Relaxed crystal structures

HgBeTe2 (I-42d), relaxed in HSEsol:
{"group": "I-42d", "cell": {"a": 6.073, "c": 11.76}, "sites": [["Hg", "4a", 0, 0, 0], ["Be", "4b", 0, 0, 0.5], ["Te", "8d", 0.3005, 0.25, 0.125]]}

CaHg15Be16Te32 (I-4), relaxed in HSEsol:
{"group": "I-4", "cell": {"a": 12.201, "c": 23.485}, "sites": [["Ca", "2a", 0, 0, 0], ["Hg", "2b", 0, 0, 0.5], ["Hg", "4f", 0, 0.5, 0], ["Hg", "8g", 0.0003, 0.249, 0.375], ["Hg", "8g", 0.0004, 0.75, 0.8753], ["Hg", "8g", 0.2495, 0.75, 0.7498], ["Be", "2c", 0, 0.5, 0.25], ["Be", "2d", 0, 0.5, 0.75], ["Be", "4e", 0, 0, 0.2495], ["Be", "8g", 0.0005, 0.2502, 0.6255], ["Be", "8g", 0.0007, 0.7462, 0.126], ["Be", "8g", 0.2459, 0.7537, 0.5004], ["Te", "8g", 0.0991, 0.1257, 0.1871], ["Te", "8g", 0.0996, 0.1252, 0.688], ["Te", "8g", 0.0997, 0.6245, 0.6875], ["Te", "8g", 0.1005, 0.6229, 0.1883], ["Te", "8g", 0.1217, 0.8515, 0.5629], ["Te", "8g", 0.1247, 0.3491, 0.5625], ["Te", "8g", 0.1258, 0.3505, 0.0624], ["Te", "8g", 0.1318, 0.8395, 0.0655]]}

Hg17Be15Te32 (I-4), no spin, relaxed in HSEsol:
{"group": "I-4", "cell": {"a": 12.191, "c": 23.7}, "sites": [["Hg", "2a", 0, 0, 0], ["Hg", "2b", 0, 0, 0.5], ["Hg", "4f", 0, 0.5, -0.0001], ["Hg", "8g", -0.0014, 0.2456, 0.3783], ["Hg", "8g", 0.0004, 0.7489, 0.8745], ["Hg", "8g", 0.2459, 0.7459, 0.751], ["Hg", "2c", 0, 0.5, 0.25], ["Be", "2d", 0, 0.5, 0.75], ["Be", "4e", 0, 0, 0.2502], ["Be", "8g", 0.0007, 0.2507, 0.6247], ["Be", "8g", 0.0013, 0.7559, 0.1225], ["Be", "8g", 0.2493, 0.749, 0.4996], ["Te", "8g", 0.0996, 0.1247, 0.1875], ["Te", "8g", 0.0996, 0.1251, 0.6869], ["Te", "8g", 0.0974, 0.6237, 0.6872], ["Te", "8g", 0.1137, 0.6387, 0.18], ["Te", "8g", 0.1224, 0.8475, 0.5612], ["Te", "8g", 0.1256, 0.3497, 0.5622], ["Te", "8g", 0.1238, 0.349, 0.0626], ["Te", "8g", 0.127, 0.8533, 0.0612]]}

HgBeTe2 (I-42d), no spin, relaxed in HSEsol:
{"group": "I-42d", "cell": {"a": 6.072, "c": 11.762}, "sites": [["Hg", "4a", 0, 0, 0], ["Be", "4b", 0, 0, 0.5], ["Te", "8d", 0.3009, 0.25, 0.125]]}

Hg16Be16OTe31 (C2), relaxed in HSEsol:
{"group": "C2", "cell": {"a": 26.243, "b": 12.192, "c": 12.105, "beta": 116.92}, "sites": [["Hg", "4c", 0.0622, 0, 0.6918], ["Hg", "4c", 0.0653, 0.0067, 0.195], ["Hg", "4c", 0.0657, 0.5119, 0.6945], ["Hg", "4c", 0.0768, 0.4775, 0.2254], ["Hg", "4c", 0.1827, 0.7512, 0.8188], ["Hg", "4c", 0.1879, 0.2551, 0.8123], ["Hg", "4c", 0.1881, 0.7597, 0.3073], ["Hg", "4c", 0.1902, 0.2525, 0.3136], ["Be", "4c", 0.0403, 0.754, 0.9556], ["Be", "4c", 0.0612, 0.2506, 0.9367], ["Be", "4c", 0.0623, 0.2526, 0.4414], ["Be", "4c", 0.0618, 0.7567, 0.4378], ["Be", "4c", 0.1868, 0.0034, 0.0631], ["Be", "4c", 0.1875, 0.5053, 0.5639], ["Be", "4c", 0.1866, 0.5065, 0.0589], ["Be", "4c", 0.1877, 0.0042, 0.5646], ["O", "2a", 0, 0.7187, 0], ["Te", "2a", 0, 0.1509, 0], ["Te", "2b", 0, 0.148, 0.5], ["Te", "2b", 0, 0.6539, 0.5], ["Te", "4c", 0.0023, 0.3495, 0.7462], ["Te", "4c", 0.002, 0.852, 0.249], ["Te", "4c", 0.1188, 0.6325, 0.9099], ["Te", "4c", 0.1226, 0.88, 0.0974], ["Te", "4c", 0.1244, 0.3805, 0.6008], ["Te", "4c", 0.1253, 0.1286, 0.9005], ["Te", "4c", 0.1254, 0.3762, 0.0966], ["Te", "4c", 0.1265, 0.6338, 0.4021], ["Te", "4c", 0.1257, 0.8773, 0.6023], ["Te", "4c", 0.1267, 0.1321, 0.4049], ["Te", "4c", 0.2479, 0.6046, 0.7527], ["Te", "4c", 0.2493, 0.6029, 0.2485], ["Te", "4c", 0.25, 0.4055, 0.5001], ["Te", "4c", 0.2497, 0.9043, 0.0003]]}

CaHg16Be15Te32 (I-4), relaxed in HSEsol:
{"group": "I-4", "cell": {"a": 12.203, "c": 23.853}, "sites": [["Ca", "2a", 0, 0, 0], ["Hg", "2c", 0, 0.5, 0.25], ["Hg", "2d", 0, 0.5, 0.75], ["Hg", "4e", 0, 0, 0.2502], ["Hg", "8g", 0.0005, 0.2476, 0.3757], ["Hg", "8g", 0.0016, 0.7451, 0.8707], ["Hg", "8g", 0.2435, 0.7553, 0.4977], ["Be", "2b", 0, 0, 0.5], ["Be", "4f", 0, 0.5, 0.5], ["Be", "8g", 0.0007, 0.2498, 0.6255], ["Be", "8g", 0.0036, 0.7398, 0.1294], ["Be", "8g", 0.2488, 0.2488, 0.2491], ["Te", "8g", 0.0966, 0.8761, 0.5626], ["Te", "8g", 0.0995, 0.3763, 0.0632], ["Te", "8g", 0.0998, 0.3754, 0.5633], ["Te", "8g", 0.1198, 0.8528, 0.0735], ["Te", "8g", 0.1218, 0.6526, 0.6894], ["Te", "8g", 0.1229, 0.1513, 0.1873], ["Te", "8g", 0.1254, 0.1502, 0.6876], ["Te", "8g", 0.1287, 0.6439, 0.1903]]}

Hg16CdBe15Te32 (I-4), relaxed in HSEsol:
{"group": "I-4", "cell": {"a": 12.187, "c": 23.716}, "sites": [["Hg", "2a", 0, 0, 0], ["Hg", "2b", 0, 0, 0.5], ["Hg", "4f", 0, 0.5, 0.5001], ["Hg", "8g", 0.0001, 0.2512, 0.6256], ["Hg", "8g", 0.0012, 0.2459, 0.1218], ["Hg", "8g", 0.2457, 0.2539, 0.7487], ["Cd", "2c", 0, 0.5, 0.25], ["Be", "2d", 0, 0.5, 0.75], ["Be", "4e", 0, 0, 0.2498], ["Be", "8g", 0.0007, 0.7494, 0.8754], ["Be", "8g", 0.0017, 0.244, 0.3776], ["Be", "8g", 0.249, 0.7493, 0.4995], ["Te", "8g", 0.0975, 0.376, 0.8127], ["Te", "8g", 0.0996, 0.8755, 0.3127], ["Te", "8g", 0.0997, 0.875, 0.8131], ["Te", "8g", 0.1133, 0.3612, 0.3197], ["Te", "8g", 0.1225, 0.1523, 0.9388], ["Te", "8g", 0.1237, 0.6509, 0.4374], ["Te", "8g", 0.1256, 0.6501, 0.9377], ["Te", "8g", 0.1271, 0.1465, 0.4389]]}

MgHg15Be16Te32 (I-4), relaxed in HSEsol:
{"group": "I-4", "cell": {"a": 12.144, "c": 23.516}, "sites": [["Mg", "2a", 0, 0, 0], ["Hg", "2b", 0, 0, 0.5], ["Hg", "4f", 0, 0.5, 0], ["Hg", "8g", 0, 0.2489, 0.1244], ["Hg", "8g", 0.0004, 0.2497, 0.625], ["Hg", "8g", 0.2497, 0.2499, 0.2499], ["Be", "2c", 0, 0.5, 0.25], ["Be", "2d", 0, 0.5, 0.75], ["Be", "4e", 0, 0, 0.2499], ["Be", "8g", 0.0001, 0.7498, 0.3749], ["Be", "8g", 0.0001, 0.7498, 0.875], ["Be", "8g", 0.2497, 0.7501, 0.4998], ["Te", "8g", 0.0993, 0.1251, 0.3125], ["Te", "8g", 0.0996, 0.1252, 0.8125], ["Te", "8g", 0.1002, 0.6244, 0.3128], ["Te", "8g", 0.0996, 0.625, 0.8125], ["Te", "8g", 0.1233, 0.8498, 0.9385], ["Te", "8g", 0.125, 0.3494, 0.4376], ["Te", "8g", 0.1253, 0.3499, 0.9374], ["Te", "8g", 0.1245, 0.8496, 0.4375]]}

Hg16Be16Te31S (C2), relaxed in HSEsol:
{"group": "C2", "cell": {"a": 26.333, "b": 12.11, "c": 12.098, "beta": 117.17}, "sites": [["Hg", "4c", 0.0596, 0, 0.6783], ["Hg", "4c", 0.062, 0.4892, 0.19], ["Hg", "4c", 0.063, 0.4923, 0.6892], ["Hg", "4c", 0.063, 0.9923, 0.1883], ["Hg", "4c", 0.1857, 0.2398, 0.314], ["Hg", "4c", 0.1874, 0.7407, 0.3127], ["Hg", "4c", 0.187, 0.7423, 0.8103], ["Hg", "4c", 0.1879, 0.243, 0.8124], ["Be", "4c", 0.0546, 0.2301, 0.4453], ["Be", "4c", 0.0622, 0.2419, 0.9364], ["Be", "4c", 0.0619, 0.742, 0.4368], ["Be", "4c", 0.0625, 0.7426, 0.9371], ["Be", "4c", 0.1864, 0.4888, 0.5624], ["Be", "4c", 0.1873, 0.4913, 0.0634], ["Be", "4c", 0.1871, 0.9913, 0.5616], ["Be", "4c", 0.1871, 0.9919, 0.0607], ["Te", "2a", 0, 0.1421, 0], ["Te", "2a", 0, 0.6409, 0], ["Te", "2b", 0, 0.6415, 0.5], ["Te", "4c", 0.0004, 0.337, 0.7459], ["Te", "4c", 0.0005, 0.8435, 0.7485], ["Te", "4c", 0.1224, 0.1162, 0.4035], ["Te", "4c", 0.1226, 0.3626, 0.5978], ["Te", "4c", 0.1235, 0.8685, 0.5981], ["Te", "4c", 0.1239, 0.1169, 0.8972], ["Te", "4c", 0.1246, 0.3656, 0.1], ["Te", "4c", 0.1247, 0.6161, 0.4014], ["Te", "4c", 0.1253, 0.617, 0.9014], ["Te", "4c", 0.1252, 0.8666, 0.0999], ["Te", "4c", 0.2498, 0.0904, 0.7496], ["Te", "4c", 0.2498, 0.0907, 0.2505], ["Te", "4c", 0.2497, 0.3912, 0.5], ["Te", "4c", 0.2499, 0.892, 0.999], ["S", "2b", 0, 0.1425, 0.5]]}

Hg16ZnBe15Te32 (I-4), relaxed in HSEsol:
{"group": "I-4", "cell": {"a": 12.171, "c": 23.616}, "sites": [["Hg", "2a", 0, 0, 0], ["Hg", "2b", 0, 0, 0.5], ["Hg", "4f", 0, 0.5, 0.5], ["Hg", "8g", 0, 0.2506, 0.6253], ["Hg", "8g", 0.0006, 0.2478, 0.1234], ["Hg", "8g", 0.2477, 0.2522, 0.7495], ["Zn", "2c", 0, 0.5, 0.25], ["Be", "2d", 0, 0.5, 0.75], ["Be", "4e", 0, 0, 0.2499], ["Be", "8g", 0.0004, 0.7497, 0.8752], ["Be", "8g", 0.0008, 0.2465, 0.3765], ["Be", "8g", 0.2496, 0.2504, 0.0003], ["Te", "8g", 0.0984, 0.3756, 0.8127], ["Te", "8g", 0.0997, 0.8753, 0.3126], ["Te", "8g", 0.0996, 0.875, 0.8128], ["Te", "8g", 0.1067, 0.3674, 0.3165], ["Te", "8g", 0.1237, 0.1514, 0.9382], ["Te", "8g", 0.1244, 0.6507, 0.4374], ["Te", "8g", 0.1253, 0.6503, 0.9376], ["Te", "8g", 0.1262, 0.1484, 0.4383]]}

Hg16Be16Te31Se (C2), relaxed in HSEsol:
{"group": "C2", "cell": {"a": 26.382, "b": 12.125, "c": 12.12, "beta": 117.23}, "sites": [["Hg", "4c", 0.0607, 0, 0.682], ["Hg", "4c", 0.0621, 0.4929, 0.1892], ["Hg", "4c", 0.0629, 0.4949, 0.6885], ["Hg", "4c", 0.0627, 0.9949, 0.1878], ["Hg", "4c", 0.1864, 0.2431, 0.3134], ["Hg", "4c", 0.1874, 0.7438, 0.3126], ["Hg", "4c", 0.1871, 0.7447, 0.8109], ["Hg", "4c", 0.1878, 0.2451, 0.8127], ["Be", "4c", 0.0579, 0.2376, 0.4423], ["Be", "4c", 0.0624, 0.2446, 0.937], ["Be", "4c", 0.0621, 0.7448, 0.437], ["Be", "4c", 0.0625, 0.7449, 0.9372], ["Be", "4c", 0.1868, 0.4926, 0.5624], ["Be", "4c", 0.1874, 0.4941, 0.0631], ["Be", "4c", 0.1872, 0.9944, 0.0613], ["Be", "4c", 0.1873, 0.994, 0.562], ["Te", "2a", 0, 0.145, 0], ["Te", "2a", 0, 0.644, 0], ["Te", "2b", 0, 0.6446, 0.5], ["Te", "4c", 0.0003, 0.3414, 0.7475], ["Te", "4c", 0.0004, 0.8454, 0.7493], ["Te", "4c", 0.1235, 0.119, 0.4023], ["Te", "4c", 0.1245, 0.1197, 0.8987], ["Te", "4c", 0.1236, 0.3669, 0.5987], ["Te", "4c", 0.124, 0.8707, 0.5987], ["Te", "4c", 0.1248, 0.3688, 0.0999], ["Te", "4c", 0.1248, 0.619, 0.4012], ["Te", "4c", 0.1252, 0.6196, 0.9011], ["Te", "4c", 0.125, 0.8693, 0.0998], ["Te", "4c", 0.2498, 0.0934, 0.2503], ["Te", "4c", 0.2499, 0.0934, 0.7497], ["Te", "4c", 0.2499, 0.3942, 0.5], ["Te", "4c", 0.2499, 0.8948, 0.9992], ["Se", "2b", 0, 0.1451, 0.5]]}
